Relaxed structures: Sb(0001) on BiOCl(001) (matlockite structure)

The metal film is strained to fit the substrate, and the learned potential PET-MAD placed it. DFT then relaxed the substrate's upper half and the film's two nearest planes, with the rest of the film rigid.

The substrate's slab alone (32 Bi, 32 Cl and 32 O atoms), relaxed in r2SCAN+rVV10:
96
Lattice="-7.7737 0 0 -3.8868 -15.5474 0 0 0 35.8497" pbc="T T F"
Cl -9.719 -11.664 5.5
Cl -5.833 -11.664 5.5
Cl -5.833 -7.777 5.5
Cl -1.946 -7.777 5.5
Cl -5.833 -3.89 5.5
Cl -1.946 -3.89 5.5
Cl -5.833 -0.003 5.5
Cl -1.946 -0.003 5.5
Bi -7.775 -13.606 6.869
Bi -3.889 -13.606 6.869
Bi -7.775 -9.719 6.869
Bi -3.889 -9.719 6.869
Bi -7.775 -5.833 6.869
Bi -3.889 -5.833 6.869
Bi -7.775 -1.946 6.869
Bi -3.889 -1.946 6.869
O -9.719 -13.606 8.122
O -5.832 -13.606 8.122
O -7.775 -11.663 8.122
O -3.888 -11.663 8.122
O -9.719 -9.719 8.122
O -5.832 -9.719 8.122
O -7.775 -7.776 8.122
O -3.888 -7.776 8.122
O -5.832 -5.833 8.122
O -1.945 -5.833 8.122
O -7.775 -3.889 8.122
O -3.888 -3.889 8.122
O -5.832 -1.946 8.122
O -1.945 -1.946 8.122
O -3.888 -0.003 8.122
O -0.002 -0.003 8.122
Bi -9.719 -11.664 9.376
Bi -5.833 -11.664 9.376
Bi -5.833 -7.777 9.376
Bi -1.946 -7.777 9.376
Bi -5.833 -3.89 9.376
Bi -1.946 -3.89 9.376
Bi -5.833 -0.003 9.376
Bi -1.946 -0.003 9.376
Cl -7.774 -13.604 10.712
Cl -3.887 -13.604 10.712
Cl -7.774 -9.717 10.712
Cl -3.887 -9.717 10.712
Cl -7.774 -5.83 10.712
Cl -3.887 -5.83 10.712
Cl -7.774 -1.943 10.712
Cl -3.887 -1.943 10.712
Cl -9.716 -11.661 13.004
Cl -5.829 -11.659 13.004
Cl -9.716 -7.774 13.004
Cl -5.829 -7.773 13.005
Cl -5.829 -3.887 13.004
Cl -1.942 -3.888 13.004
Cl -5.828 0 13.004
Cl -1.942 0 13.004
Bi -7.769 -13.604 14.355
Bi -3.888 -13.604 14.354
Bi -7.773 -9.717 14.355
Bi -3.886 -9.717 14.355
Bi -7.776 -5.83 14.355
Bi -3.883 -5.83 14.356
Bi -7.776 -1.944 14.354
Bi -3.881 -1.944 14.355
O -9.716 -13.605 15.612
O -5.828 -13.602 15.603
O -7.775 -11.661 15.608
O -3.882 -11.66 15.608
O -9.716 -9.719 15.608
O -5.829 -9.714 15.608
O -7.769 -7.774 15.608
O -3.888 -7.774 15.609
O -5.83 -5.829 15.613
O -1.941 -5.832 15.603
O -7.764 -3.887 15.608
O -3.893 -3.887 15.608
O -5.829 -1.943 15.615
O -1.941 -1.943 15.6
O -7.764 0 15.608
O -3.892 0 15.608
Bi -9.716 -11.659 16.858
Bi -5.828 -11.662 16.867
Bi -9.715 -7.772 16.868
Bi -5.829 -7.775 16.858
Bi -5.829 -3.887 16.852
Bi -1.941 -3.886 16.875
Bi -5.829 0.001 16.852
Bi -1.941 0 16.874
Cl -7.741 -13.607 18.222
Cl -3.912 -13.601 18.231
Cl -7.773 -9.721 18.225
Cl -3.883 -9.712 18.226
Cl -7.802 -5.834 18.232
Cl -3.856 -5.822 18.225
Cl -7.813 -1.943 18.234
Cl -3.84 -1.943 18.222

The substrate's slab alone (32 Bi, 32 Cl and 32 O atoms), relaxed in r2SCAN+rVV10:
96
Lattice="-7.7737 0 0 -3.8868 -15.5474 0 0 0 35.8497" pbc="T T F"
Cl -9.719 -11.664 5.5
Cl -5.833 -11.664 5.5
Cl -5.833 -7.777 5.5
Cl -1.946 -7.777 5.5
Cl -5.833 -3.89 5.5
Cl -1.946 -3.89 5.5
Cl -5.833 -0.003 5.5
Cl -1.946 -0.003 5.5
Bi -7.775 -13.606 6.869
Bi -3.889 -13.606 6.869
Bi -7.775 -9.719 6.869
Bi -3.889 -9.719 6.869
Bi -7.775 -5.833 6.869
Bi -3.889 -5.833 6.869
Bi -7.775 -1.946 6.869
Bi -3.889 -1.946 6.869
O -9.719 -13.606 8.122
O -5.832 -13.606 8.122
O -7.775 -11.663 8.122
O -3.888 -11.663 8.122
O -9.719 -9.719 8.122
O -5.832 -9.719 8.122
O -7.775 -7.776 8.122
O -3.888 -7.776 8.122
O -5.832 -5.833 8.122
O -1.945 -5.833 8.122
O -7.775 -3.889 8.122
O -3.888 -3.889 8.122
O -5.832 -1.946 8.122
O -1.945 -1.946 8.122
O -3.888 -0.003 8.122
O -0.002 -0.003 8.122
Bi -9.719 -11.664 9.376
Bi -5.833 -11.664 9.376
Bi -5.833 -7.777 9.376
Bi -1.946 -7.777 9.376
Bi -5.833 -3.89 9.376
Bi -1.946 -3.89 9.376
Bi -5.833 -0.003 9.376
Bi -1.946 -0.003 9.376
Cl -7.774 -13.604 10.712
Cl -3.887 -13.604 10.712
Cl -7.774 -9.717 10.712
Cl -3.887 -9.717 10.712
Cl -7.774 -5.83 10.712
Cl -3.887 -5.83 10.712
Cl -7.774 -1.943 10.712
Cl -3.887 -1.943 10.712
Cl -9.717 -11.66 12.913
Cl -5.83 -11.66 12.913
Cl -5.83 -7.774 12.913
Cl -1.943 -7.774 12.913
Cl -5.83 -3.887 12.913
Cl -1.943 -3.887 12.913
Cl -5.83 0 12.913
Cl -1.943 0 12.913
Bi -7.775 -13.606 14.247
Bi -3.888 -13.606 14.247
Bi -7.775 -9.72 14.247
Bi -3.888 -9.72 14.247
Bi -7.775 -5.833 14.247
Bi -3.888 -5.833 14.247
Bi -7.775 -1.946 14.247
Bi -3.888 -1.946 14.247
O -9.718 -13.606 15.5
O -5.832 -13.606 15.5
O -7.775 -11.662 15.5
O -3.888 -11.662 15.5
O -9.718 -9.719 15.5
O -5.832 -9.719 15.5
O -7.775 -7.776 15.5
O -3.888 -7.776 15.5
O -5.832 -5.832 15.5
O -1.945 -5.832 15.5
O -7.775 -3.889 15.5
O -3.888 -3.889 15.5
O -5.831 -1.946 15.5
O -1.945 -1.946 15.5
O -3.888 -0.002 15.5
O -0.001 -0.002 15.5
Bi -9.719 -11.663 16.752
Bi -5.832 -11.663 16.752
Bi -5.832 -7.776 16.752
Bi -1.945 -7.776 16.752
Bi -5.832 -3.889 16.752
Bi -1.945 -3.889 16.752
Bi -5.832 -0.002 16.752
Bi -1.945 -0.002 16.752
Cl -7.775 -13.606 18.121
Cl -3.888 -13.606 18.121
Cl -7.775 -9.719 18.121
Cl -3.888 -9.719 18.121
Cl -7.775 -5.832 18.121
Cl -3.888 -5.832 18.121
Cl -7.775 -1.945 18.121
Cl -3.888 -1.945 18.121

The strained film alone (42 Sb atoms), relaxed in r2SCAN+rVV10:
42
Lattice="-7.7737 0 0 -3.8868 -15.5474 0 0 0 35.8497" pbc="T T F"
Sb -5.865 -15.253 19.526
Sb -9.752 -13.032 19.526
Sb -5.865 -10.811 19.526
Sb -9.752 -8.59 19.526
Sb -5.865 -6.369 19.526
Sb -1.978 -4.148 19.526
Sb -5.865 -1.927 19.526
Sb -11.054 -15.251 20.99
Sb -7.167 -13.029 20.99
Sb -3.28 -10.808 20.99
Sb -7.167 -8.587 20.99
Sb -3.28 -6.366 20.99
Sb -7.167 -4.145 20.99
Sb -3.28 -1.924 20.99
Sb -8.477 -15.259 23.214
Sb -4.59 -13.037 23.214
Sb -8.477 -10.816 23.214
Sb -4.59 -8.595 23.214
Sb -8.477 -6.374 23.214
Sb -4.59 -4.153 23.214
Sb -0.703 -1.932 23.214
Sb -5.886 -15.259 24.724
Sb -9.773 -13.038 24.724
Sb -5.886 -10.816 24.724
Sb -9.773 -8.595 24.724
Sb -5.886 -6.374 24.724
Sb -1.999 -4.153 24.724
Sb -5.886 -1.932 24.724
Sb -11.068 -15.259 26.996
Sb -7.181 -13.038 26.996
Sb -3.294 -10.816 26.996
Sb -7.181 -8.595 26.996
Sb -3.294 -6.374 26.996
Sb -7.181 -4.153 26.996
Sb -3.294 -1.932 26.996
Sb -8.477 -15.259 28.506
Sb -4.59 -13.037 28.506
Sb -8.477 -10.816 28.506
Sb -4.59 -8.595 28.506
Sb -8.477 -6.374 28.506
Sb -4.59 -4.153 28.506
Sb -0.703 -1.932 28.506
